Relaxed surfaces of CaV2O10H8 (P-1)

Miller indices refer to the conventional cell with roughly a = 7.0 Å, b = 8.5 Å, c = 8.6 Å, alpha = 66.5°, beta = 78.5°, gamma = 66.2°. A slab's termination, or an adsorbate's site, needn't be the most stable one. Unless it was free, the lattice is the bulk crystal's, which may come from another functional.

A (001) slab (4 Ca, 32 H, 40 O and 8 V atoms), relaxed in r2SCAN:
84
Lattice="6.8545 0 0 -3.4201 7.6676 0 0 0 30.5812" pbc="T T F"
H 3.718 0.38 7.409
O 3.094 1.153 7.521
O 1.227 6.77 7.58
O 0.335 0.348 7.752
H 0.079 5.264 8.263
V 2.58 6.923 8.484
V 1.783 0.923 8.639
H 0.561 3.837 8.707
O 3.166 5.425 8.819
O -0.051 4.567 8.93
O 1.501 2.414 9.356
H -1.215 3.381 9.684
O -1.24 7.464 9.788
H 5.285 0.946 9.983
O 5.625 0.038 10.109
O 5.039 2.826 10.223
Ca 2.912 3.854 10.393
H 0.541 5.207 10.443
H -2.175 6.245 10.773
H 5.483 2.646 11.081
H 3.035 0.023 11.22
O 1.066 5.215 11.282
O 4.176 5.727 11.443
H 0.454 4.889 11.973
O 3.386 0.194 12.134
H -2.03 5.413 12.103
H 3.278 1.167 12.245
O 2.77 2.803 12.433
Ca 2.291 7.13 12.462
O 5.837 1.941 12.666
H -1.553 7.625 13.046
O -0.82 4.536 13.207
O -2.385 7.653 13.571
O 2.443 5.06 13.757
H 0.983 0.907 13.896
V -0.872 3.049 13.886
V 2.552 3.452 13.95
O 0.927 2.68 14.376
O 4.216 2.929 14.588
O 1.693 7.661 14.729
H -1.974 6.705 15.013
H 4.464 0.609 15.086
H -1.043 5.541 15.42
H 1.975 7.113 15.493
O -1.692 6.156 15.776
O -0.795 3.221 15.918
O 2.493 3.47 16.13
V 0.869 2.698 16.556
V 4.292 3.101 16.619
H 2.437 5.243 16.61
O 0.977 1.09 16.749
O 2.385 6.164 16.935
O 4.24 1.614 17.299
H 1.553 6.192 17.46
O 4.438 4.209 17.84
Ca -2.29 6.687 18.044
O 0.651 3.347 18.073
H 0.142 4.983 18.261
H 5.451 0.737 18.403
O 0.035 5.956 18.372
H 2.967 1.261 18.532
O 6.099 0.423 19.063
O 2.355 0.935 19.224
H 0.386 6.127 19.286
H 4.792 3.504 19.425
H 2.176 7.573 19.733
H 2.879 0.943 20.063
Ca 0.508 2.296 20.113
O 5.237 3.324 20.283
O -2.204 6.112 20.397
H -1.864 5.204 20.523
O 1.24 6.353 20.718
H 4.636 2.769 20.822
O 1.92 3.736 21.15
O 3.472 1.583 21.576
O 0.255 0.725 21.687
H 2.86 2.313 21.799
V 1.638 5.227 21.867
V -2.58 6.895 22.021
H 3.341 0.886 22.243
O 3.086 5.802 22.754
O -1.226 7.047 22.926
O 0.326 4.997 22.985
H -0.298 5.77 23.097

A (100) slab (4 Ca, 32 H, 40 O and 8 V atoms), relaxed in r2SCAN with the first 34 atoms held:
84
Lattice="8.4016 0 0 3.5052 7.9447 0 0 0 27.0047" pbc="T T F"
O 3.208 6.457 11.125
Ca 7.299 3.051 11.326
O 6.599 5.336 11.515
O 9.508 4.33 11.703
H 7.452 0.027 11.812
H 3.523 5.98 11.926
H 1.664 3.659 12.147
O 7.075 0.82 12.247
O 5.018 2.823 12.293
H 9.414 5.042 12.368
V 3.888 1.672 12.645
O 7.183 7.611 12.735
H 5.305 5.509 12.857
H 4.461 4.29 12.986
H 6.713 0.501 13.08
O 2.555 2.445 13.198
O 4.446 5.243 13.244
O 7.466 3.42 13.761
O 9.356 6.218 13.807
H 1.693 0.217 13.925
H 7.451 4.373 14.018
H 6.606 3.154 14.148
O 4.728 1.052 14.27
V 8.023 6.99 14.36
H 2.497 3.621 14.637
O 6.893 5.84 14.712
O 4.836 7.843 14.757
H 10.247 5.003 14.857
H 8.389 2.682 15.079
H 0.954 0.691 15.193
O 2.403 4.333 15.302
O 5.312 3.327 15.49
Ca 4.612 5.612 15.679
O 8.703 2.206 15.88
H 5.387 4.384 7.453
O 5.046 3.478 7.565
O 6.357 5.995 7.644
H 10.549 7.609 7.617
H 4.126 3.577 7.853
O 2.079 0.87 8.051
O 3.741 6.462 8.102
O 9.698 7.472 8.051
H 8.2 3.571 8.274
V 5.275 7.041 8.297
H 7.489 4.956 8.373
H 6.024 0.345 8.55
H 5.637 2.627 8.817
O 8.124 4.35 8.836
O 2.619 3.344 9.155
Ca 10.198 5.54 9.427
V 2.185 1.802 9.587
O 5.936 2.048 9.578
H 5.114 1.773 10.023
O 5.507 7.132 10.054
O 9.108 1.889 10.287
O 8.441 6.79 10.332
H 4.047 6.769 10.708
O 3.427 1.237 10.844
V 7.002 6.869 11.078
V 4.909 1.794 15.927
O 8.484 7.426 16.161
H 7.864 1.894 16.297
O 3.47 1.873 16.673
O 11.205 6.774 16.718
O 6.404 1.53 16.951
H 6.798 6.89 16.982
O 5.975 6.615 17.427
V 9.726 6.861 17.418
Ca 1.713 3.123 17.578
O 9.292 5.319 17.85
O 3.788 4.313 18.169
H 6.275 6.035 18.187
H 2.382 0.373 18.455
H 4.422 3.707 18.632
V 6.636 1.622 18.708
H 3.711 5.092 18.73
O 8.17 2.201 18.903
O 2.213 1.191 18.953
O 9.832 7.793 18.954
H 7.786 5.086 19.151
H 1.362 1.054 19.388
O 5.555 2.668 19.361
O 6.865 5.185 19.439
H 6.524 4.279 19.552

A (010) slab (4 Ca, 32 H, 40 O and 8 V atoms), relaxed in r2SCAN:
84
Lattice="6.8545 0 0 -1.7103 8.5135 0 0 0 30.6655" pbc="T T F"
H 5.433 2.176 7.469
O 6.163 2.441 8.035
H 5.819 3.205 8.532
O 5.387 7.197 8.824
H -0.686 6.608 8.856
H 4.657 6.577 8.953
O 2.689 0.138 9.144
H 1.056 7.687 9.248
O 0.835 5.632 9.366
H 3.524 0.488 9.526
Ca 0.499 0.996 9.604
O 4.488 4.417 9.619
O 5.052 0.961 10.317
O 0.742 3.165 10.426
H 4.812 1.853 10.68
V 0.897 4.788 10.764
H 4.949 0.441 11.156
V 4.359 4.522 11.23
O 2.522 4.832 11.627
O 0.712 0.03 11.676
O -0.673 5.048 11.716
O 4.475 2.995 11.882
O 4.3 6.4 11.897
O 0.989 6.773 11.874
V -0.782 7.008 12.304
H -0.299 2.659 12.544
V 2.635 6.815 12.642
H 0.195 1.212 12.708
O 2.862 8.464 12.713
O -0.083 2.01 13.233
H 2.457 3.633 13.173
H 1.48 2.59 13.768
O 2.354 3.016 13.922
O -0.819 7.137 13.932
H 5.761 4.724 14.032
Ca 4.481 1.836 14.171
O 2.568 6.309 14.183
O 5.18 4.127 14.514
H 0.453 8.176 14.673
H 4.678 8.012 14.858
O 2.786 0.192 15.214
H 4.904 4.624 15.309
H 1.979 4.096 15.356
O 5.807 0.014 15.451
H 2.204 0.708 15.808
H 6.429 0.543 15.992
O 1.703 4.593 16.152
O 4.315 2.411 16.482
Ca 2.401 6.884 16.494
H 1.122 3.995 16.633
O 0.847 1.582 16.733
O 4.529 5.704 16.744
H 5.403 6.129 16.898
O 0.111 6.71 17.432
H 4.426 5.087 17.492
O 4.021 0.255 17.953
V 4.248 1.904 18.024
H -0.167 7.507 17.957
H 0.327 6.061 18.122
V 0.81 1.711 18.361
O 5.894 1.946 18.791
O 2.583 2.319 18.768
O 2.408 5.724 18.783
O 0.702 3.671 18.949
O 1.027 0.176 18.989
O 4.361 3.888 19.038
V 2.523 4.197 19.436
H 1.933 8.278 19.509
V 5.986 3.932 19.902
H 2.071 6.866 19.986
O -0.713 5.554 20.24
O 1.831 7.758 20.349
O 2.394 4.303 21.046
Ca -0.471 7.723 21.062
H 3.359 8.232 21.14
O 6.047 3.087 21.3
H 5.827 1.032 21.417
O 5.904 0.068 21.521
H 2.226 2.142 21.713
O 1.495 1.523 21.842
H 0.714 2.111 21.809
H 1.063 5.514 22.133
O 0.72 6.278 22.63
H 1.45 6.544 23.196

A (011) slab (4 Ca, 32 H, 40 O and 8 V atoms), relaxed in r2SCAN with the first 50 atoms held:
84
Lattice="6.8545 0 0 1.7241 9.1717 0 0 0 30.5123" pbc="T T F"
H 0.458 0.019 11.756
O 5.983 1.318 11.765
H 2.165 7.648 11.831
O 2.775 8.412 11.78
H 4.703 0.031 12.044
O 7.74 6.361 12.11
H 6.41 7.661 12.12
O 5.818 8.439 12.095
V 2.592 2.48 12.27
O 0.946 3.343 12.404
V 5.997 2.696 12.648
O 4.195 3.246 12.744
O 4.164 6.099 12.955
O 2.377 1.416 13.518
Ca 4.067 8.241 14.007
H 7.507 4.935 14.147
H 6.634 0.615 14.247
O 6.178 2.269 14.232
H 4.141 3.684 14.549
O 1.765 8.904 14.603
H 7.067 8.065 14.725
O 6.907 4.966 14.899
H 1.676 2.388 14.956
H 6.636 5.904 14.973
O 6.224 7.642 15.006
O 4.079 3.877 15.506
H 3.667 5.615 15.54
O 3.396 6.554 15.614
H 1.773 9.131 15.556
H 3.237 3.455 15.788
O 1.684 2.615 15.909
H 6.162 7.835 15.964
O 2.401 0.078 16.28
H 1.946 1.732 16.265
H 2.796 6.584 16.365
Ca 6.236 3.278 16.505
O 6.202 0.932 16.994
O 6.139 5.42 17.558
O 6.109 8.273 17.768
V 4.306 8.823 17.864
O 2.503 8.176 18.108
V 7.711 9.039 18.243
O 4.486 3.08 18.417
H 3.893 3.858 18.393
O 2.563 5.158 18.402
H 3.876 2.316 18.468
O 2.596 1.029 18.747
O 0.673 3.107 18.732
H 1.283 3.871 18.681
H 1.266 2.329 18.757
H 3.832 1.541 7.871
H 6.51 7.641 8.023
H 0.797 0.371 8.266
O 3.09 1.189 8.368
O 2.545 8.681 8.693
H 1.62 8.427 8.877
O 6.673 7.773 8.963
H 3.014 1.754 9.167
H 6.949 6.841 9.272
O 7.501 5.427 9.64
Ca 4.505 8.491 10.08
O 4.433 6.264 10.34
O 2.702 1.555 10.903
O 2.666 4.422 11.176
V 7.727 4.994 11.205
O 5.923 4.357 11.513
V 4.267 5.198 11.591
V 6.037 6.321 18.922
O 4.38 7.162 18.999
V 2.577 6.525 19.307
O 7.637 7.097 19.337
O 5.877 0.792 19.609
O 5.87 5.255 20.173
Ca 5.798 3.029 20.432
O 2.803 6.092 20.872
H 3.354 4.678 21.24
H 5.565 0.594 21.345
O 3.63 3.746 21.549
H 1.829 3.092 21.636
O 0.904 2.838 21.82
O 5.489 1.159 22.144
H 0.928 1.976 22.246
H 3.794 3.878 22.489
H 4.748 0.807 22.641

A (10-1) slab (6 Ca, 48 H, 60 O and 12 V atoms), relaxed in r2SCAN with the first 52 atoms held:
126
Lattice="8.4016 0 0 -2.0944 10.2983 0 0 0 29.9311" pbc="T T F"
O -0.297 3.066 11.786
H 6.713 5.834 12.132
O 5.312 9.542 12.332
O 3.678 4.96 12.365
H -0.013 8.78 12.397
H 0.018 3.174 12.712
O 4.728 6.994 12.744
O 3.094 2.412 12.776
H 1.693 6.12 12.976
O 0.302 8.888 13.322
O 6.003 1.727 13.536
H 5.909 2.696 13.633
V 4.901 8.617 13.642
H 1.8 3.364 13.738
H 0.954 7.267 13.696
O 1.331 6.373 13.831
H -0.517 8.924 13.857
Ca 3.794 0.482 14.013
V 4.518 5.454 14.033
O 5.851 4.504 14.063
O 0.94 3.387 14.207
O 3.47 9.184 14.165
H 6.561 1.464 14.297
H 0.955 2.474 14.581
O 6.281 9.014 14.789
O 1.513 0.887 14.92
O 3.388 4.753 15.011
O 4.927 6.924 15.142
H 3.945 3.166 15.35
H 6.742 4.177 15.634
O 3.96 2.253 15.724
O -0.663 6.755 15.766
V 0.383 0.187 15.898
O 7.452 1.136 15.868
Ca 1.107 5.159 15.918
H 3.324 7.015 16.074
O 1.476 9.566 16.1
H 3.101 2.276 16.194
H 1.852 8.672 16.235
H 7.394 2.944 16.298
V 6.307 7.321 16.289
O 7.3 3.913 16.395
O 2.505 7.051 16.609
H 1.113 9.818 16.955
H 4.883 2.466 17.219
O 1.807 3.228 17.155
O 6.48 8.945 17.188
H 2.82 7.159 17.534
O 1.223 0.68 17.566
O 5.896 6.397 17.599
H 4.495 10.105 17.799
O 5.198 2.574 18.145
H 6.108 5.482 6.834
O 3.017 5.962 7.512
O 5.908 5.794 7.721
H 4.938 5.94 7.732
O 2.633 3.176 7.879
H 1.356 7.692 7.954
O 0.554 8.138 8.262
O 0.587 1.293 8.487
V 2.34 4.859 8.494
H 0.797 9.069 8.45
H 7.569 2.327 8.602
O 0.73 5.234 8.736
H 6.266 3.207 8.85
H 5.524 10.177 8.839
V 2.072 1.821 8.922
O 3.033 0.476 9.166
O 6.782 2.46 9.162
Ca -0.983 6.688 9.369
O 4.869 9.886 9.493
H 4.918 8.916 9.594
O 3.253 5.022 10.05
O 5.087 7.11 10.072
H -0.461 9.525 10.261
O 1.957 2.728 10.458
H 3.915 0.188 10.676
O -0.867 8.774 10.729
O 4.816 2.793 10.877
V 3.885 6.499 11.052
O 2.63 7.523 11.071
H -1.708 9.093 11.126
Ca 6.509 1.207 11.165
H 0.525 2.977 11.242
O -1.097 5.6 11.406
H 2.483 9.259 11.356
V 3.407 3.35 11.454
H -0.841 4.658 11.546
O 2.347 10.227 11.471
H 5.742 0.983 18.385
O 5.998 0.04 18.525
V 1.494 2.29 18.477
O 0.46 5.711 18.46
H 0.323 6.68 18.575
H 4.376 2.663 18.689
Ca 6.793 4.433 18.766
H 4.514 6.846 18.805
O 0.176 8.415 18.86
V -1.078 9.44 18.879
O 0.085 2.847 19.054
O 3.674 7.165 19.202
H 0.986 5.452 19.255
O 2.944 2.912 19.473
H 3.267 6.413 19.67
O 1.648 0.618 19.881
O 6.121 8.829 19.859
H 6.29 7.022 20.337
O 6.339 6.052 20.438
Ca 3.79 9.251 20.562
O 6.52 3.18 20.769
O 1.868 5.165 20.765
V 2.829 3.819 21.009
H 7.036 2.434 21.082
H 5.684 5.761 21.092
O 4.171 0.406 21.195
H 5.733 3.313 21.329
V 2.561 0.782 21.438
O 4.314 4.348 21.444
H 2.01 6.87 21.481
O 2.252 7.801 21.67
H 1.451 8.246 21.977
O 2.268 2.464 22.052
H 6.27 9.999 22.199
O 5.3 10.145 22.21
O -0.21 9.976 22.419
H 7.195 0.158 23.097

A (001) slab (4 Ca, 32 H, 40 O and 8 V atoms), relaxed in r2SCAN:
84
Lattice="6.8545 0 0 -3.4201 7.6676 0 0 0 32.4044" pbc="T T F"
H 3.18 0.272 8.11
H 1.81 4.871 8.382
O 1.186 5.616 8.395
H 0.413 5.211 8.855
O 3.265 0.506 9.039
H 3.132 1.492 9.085
O 2.715 3.175 9.329
O 5.785 1.836 9.86
O -0.67 4.486 10.047
Ca 1.914 7.26 10.029
H -1.77 7.515 9.96
O -2.557 7.633 10.517
H 0.923 0.909 10.79
V -0.82 3.106 10.884
V 2.549 3.597 10.907
O 2.367 5.231 10.976
O 1.009 2.685 11.344
O 4.207 3.127 11.559
H -2.115 6.584 12.04
O 1.012 7.415 12.198
H -0.707 6.384 12.566
H 4.24 0.508 12.782
O -1.628 6.146 12.761
H 1.594 6.856 12.769
O -0.762 3.131 12.883
O 2.492 3.494 13.215
V 0.896 2.659 13.568
V 4.304 3.131 13.556
O 1.042 1.043 13.706
H 2.442 5.147 13.775
O 2.383 6.08 14.087
O 4.245 1.631 14.253
H 1.563 6.101 14.635
O 4.515 4.235 14.763
H -0.083 4.97 14.967
Ca -2.338 6.739 15.043
O 0.627 3.228 15.106
O -0.039 5.901 15.27
H 5.56 0.994 15.437
H 2.992 1.25 15.576
O 6.156 0.631 16.123
H 4.942 3.485 16.183
H 0.189 5.739 16.222
O 2.395 0.925 16.281
H 5.559 0.307 16.828
H 2.991 0.563 16.967
O 5.17 3.323 17.135
O -2.351 5.996 17.298
Ca 0.614 2.485 17.362
H -1.641 4.255 17.437
O 0.616 4.989 17.641
H 3.568 3.123 17.769
O 0.886 7.593 18.152
O 2.748 3.144 18.317
H 2.689 4.077 18.629
O 0.655 0.513 18.699
V 0.827 6.093 18.848
V -2.619 6.565 18.836
O 2.639 5.73 19.19
O -0.962 6.093 19.521
H 4.311 1.048 19.623
H 3.537 2.368 19.635
O -0.096 3.078 19.643
H -1.016 2.84 19.838
O 4.119 1.809 20.207
H 0.391 2.641 20.364
O 0.924 6.097 20.845
O -2.732 6.54 21.06
O 2.764 3.994 21.428
V 2.582 5.627 21.498
V -0.904 6.119 21.521
H 0.773 0.648 21.615
O 0.834 1.591 21.887
H 0.046 1.709 22.445
Ca 3.217 1.964 22.375
O -1.053 4.738 22.358
O -0.654 7.388 22.544
O 2.416 6.049 23.075
H 5.419 0.065 23.32
O 5.286 1.05 23.365
H 4.718 4.013 23.549
O 3.945 3.609 24.009
H 3.321 4.354 24.023
H 5.371 1.285 24.295

A (001) slab (6 Ca, 48 H, 60 O and 12 V atoms), relaxed in r2SCAN:
126
Lattice="6.8545 0 0 -3.4201 7.6676 0 0 0 40.3433" pbc="T T F"
H 3.18 0.266 8.112
H 1.809 4.868 8.385
O 1.184 5.612 8.398
H 0.411 5.208 8.857
O 3.262 0.502 9.042
H 3.13 1.488 9.085
O 2.716 3.174 9.329
O 5.781 1.833 9.863
O -0.673 4.482 10.043
Ca 1.912 7.257 10.033
H -1.774 7.509 9.955
O -2.559 7.627 10.516
H 0.922 0.902 10.79
V -0.821 3.104 10.884
V 2.546 3.594 10.907
O 2.361 5.227 10.98
O 1.005 2.682 11.339
O 4.205 3.127 11.562
H -2.099 6.583 12.035
O 1.02 7.414 12.206
H -0.689 6.397 12.561
H 4.253 0.506 12.794
O -1.608 6.151 12.757
H 1.599 6.85 12.774
O -0.761 3.136 12.884
O 2.487 3.486 13.217
V 0.891 2.654 13.572
V 4.302 3.129 13.555
O 1.031 1.036 13.695
H 2.438 5.136 13.782
O 2.379 6.069 14.095
O 4.25 1.629 14.255
H 1.56 6.089 14.642
O 4.509 4.237 14.758
H -0.089 4.947 14.986
Ca -2.336 6.735 15.029
O 0.626 3.21 15.115
O -0.042 5.878 15.288
H 5.589 1.004 15.432
H 2.979 1.253 15.562
O 6.174 0.633 16.122
H 4.925 3.447 16.193
H 0.203 5.717 16.234
O 2.385 0.92 16.266
H 5.559 0.304 16.811
H 2.988 0.563 16.948
O 5.172 3.309 17.141
O -2.379 5.981 17.29
Ca 0.622 2.476 17.385
H -1.676 4.246 17.426
O 0.676 4.956 17.656
H 3.618 3.006 17.91
O 0.879 7.565 18.081
O 2.771 3.04 18.411
O 0.709 0.491 18.714
H 2.71 3.963 18.727
V 0.858 6.109 18.827
V -2.594 6.542 18.832
O 2.658 5.746 19.259
O -0.944 6.001 19.507
O -0.022 3.036 19.665
H 3.162 2.134 19.905
H -0.647 3.68 20.014
H 4.054 0.952 20.329
H 0.245 2.497 20.439
O 3.429 1.596 20.678
O 0.931 6.298 20.836
O -2.671 6.553 21.084
V 2.581 5.757 21.512
V -0.871 6.19 21.517
H 0.697 0.668 21.617
O 2.698 4.14 21.629
O 0.636 1.592 21.933
O -0.892 4.734 22.263
H -0.211 1.626 22.433
O -0.689 7.342 22.687
H 5.083 0.386 22.918
Ca 2.785 2.156 22.959
O 2.366 6.318 23.054
O 5.089 1.322 23.202
H 0.419 4.068 23.395
H 4.702 4.327 23.532
O 1.022 3.711 24.077
H -0.217 6.582 24.109
H 5.336 1.185 24.15
O 4.088 3.999 24.221
H 0.428 3.378 24.781
H 4.672 3.627 24.912
O 0.029 6.42 25.055
O 2.781 1.421 25.229
Ca 2.323 5.564 25.315
H 0.075 7.352 25.357
O 5.753 0.394 25.585
H -1.573 6.21 25.701
O -0.843 3.002 26.088
O -2.392 6.229 26.249
O 2.376 3.596 26.648
H -2.452 7.163 26.561
V 5.96 1.502 26.788
V 2.516 1.977 26.771
O 0.92 1.145 27.126
O 4.168 1.495 27.459
H -0.846 4.125 27.549
H -1.612 5.449 27.569
O 1.595 6.148 27.586
H 0.676 5.902 27.782
O -1.033 4.884 28.138
H 2.086 5.716 28.308
O 6.057 1.504 28.782
O 2.401 1.95 29.004
V 0.861 1.038 29.437
O -2.374 7.072 29.364
V 4.228 1.527 29.46
H 2.485 3.73 29.554
O 2.546 4.672 29.828
O 4.08 0.149 30.3
Ca -1.925 5.042 30.31
H 1.761 4.789 30.388
O 4.481 2.798 30.48
O 0.691 1.457 31.014
H 0.277 3.143 31.258
O 0.145 4.129 31.301
H -0.424 7.091 31.486
O -1.197 6.686 31.946
H -1.822 7.431 31.959
H 0.227 4.365 32.231

A (111) slab (4 Ca, 32 H, 40 O and 8 V atoms), relaxed in r2SCAN with the first 38 atoms held:
84
Lattice="8.3958 0 0 -3.4922 8.6543 0 0 0 28.4319" pbc="T T F"
H 1.758 6.542 11.678
O 0.859 1.751 12.132
O 2.611 6.645 12.147
Ca 2.71 0.248 12.263
O -0.624 4.17 12.497
H 4.334 2.912 12.692
H 2.383 7.436 12.692
O -2.916 7.483 12.699
O 3.482 2.481 12.807
O 6.56 2.182 13.107
H 2.884 3.18 13.143
H 5.54 6.576 13.063
O 4.945 0.069 13.342
H 1.024 4.382 13.326
H 2.267 5.307 13.253
H 4.902 7.956 13.331
O 1.894 4.541 13.745
O 5.387 4.895 13.787
V 6.71 3.965 14.043
V 5.928 0.882 14.389
O 3.758 8.607 14.645
O 2.348 0.306 14.687
H 3.218 0.465 15.105
O -0.703 4.779 15.09
H 4.244 5.546 15.1
H -1.517 8.195 15.179
H 1.358 1.667 15.289
O 6.078 2.666 15.325
H 3.605 6.926 15.369
O 0.76 2.366 15.625
H -0.093 1.935 15.739
O 3.666 6.019 15.732
H -1.633 6.066 15.74
O 4.866 0.677 15.935
Ca 1.531 4.599 16.168
O 3.383 3.096 16.3
O -1.862 6.856 16.285
H -1.008 6.959 16.754
O -0.837 3.563 7.548
H 3.662 8.242 7.69
H -0.043 0.427 8.206
O 4.394 8.23 8.31
O 1.029 1.998 8.689
H 3.448 5.003 8.66
V -0.05 3.254 8.902
O 3.099 5.61 9.318
H 2.171 5.322 9.487
H 1.496 0.752 9.574
H -1.108 8.112 9.571
O 0.557 4.793 9.763
H 4.435 1.566 10.04
O -1.817 8.544 10.062
O 7.214 2.827 10.219
O 4.429 0.713 10.484
O -2.146 5.561 10.494
Ca 4.53 7.116 10.469
H 5.359 0.581 10.761
V -0.625 5.272 11.049
O 7.14 0.418 11.213
O -0.05 6.716 11.613
V -0.72 1.903 11.697
V 4.962 2.944 16.735
O 0.799 6.786 16.819
O 5.498 4.429 17.219
V 1.374 8.229 17.383
H -1.117 4.266 17.671
O -0.187 4.135 17.948
O 2.895 7.941 17.938
Ca 4.615 6.386 17.963
O 5.424 2.02 18.213
H -0.193 3.281 18.392
O 2.566 4.958 18.369
O 3.685 0.054 18.669
H 2.745 4.095 18.858
H 1.857 5.389 18.861
H -1.421 8.18 18.945
O -2.35 7.892 19.114
V 4.291 1.593 19.53
O 3.213 2.85 19.742
H -2.698 8.499 19.772
O 4.751 5.272 20.122
H 4.285 4.42 20.226
H 5.484 5.259 20.742
O 5.079 1.284 20.884
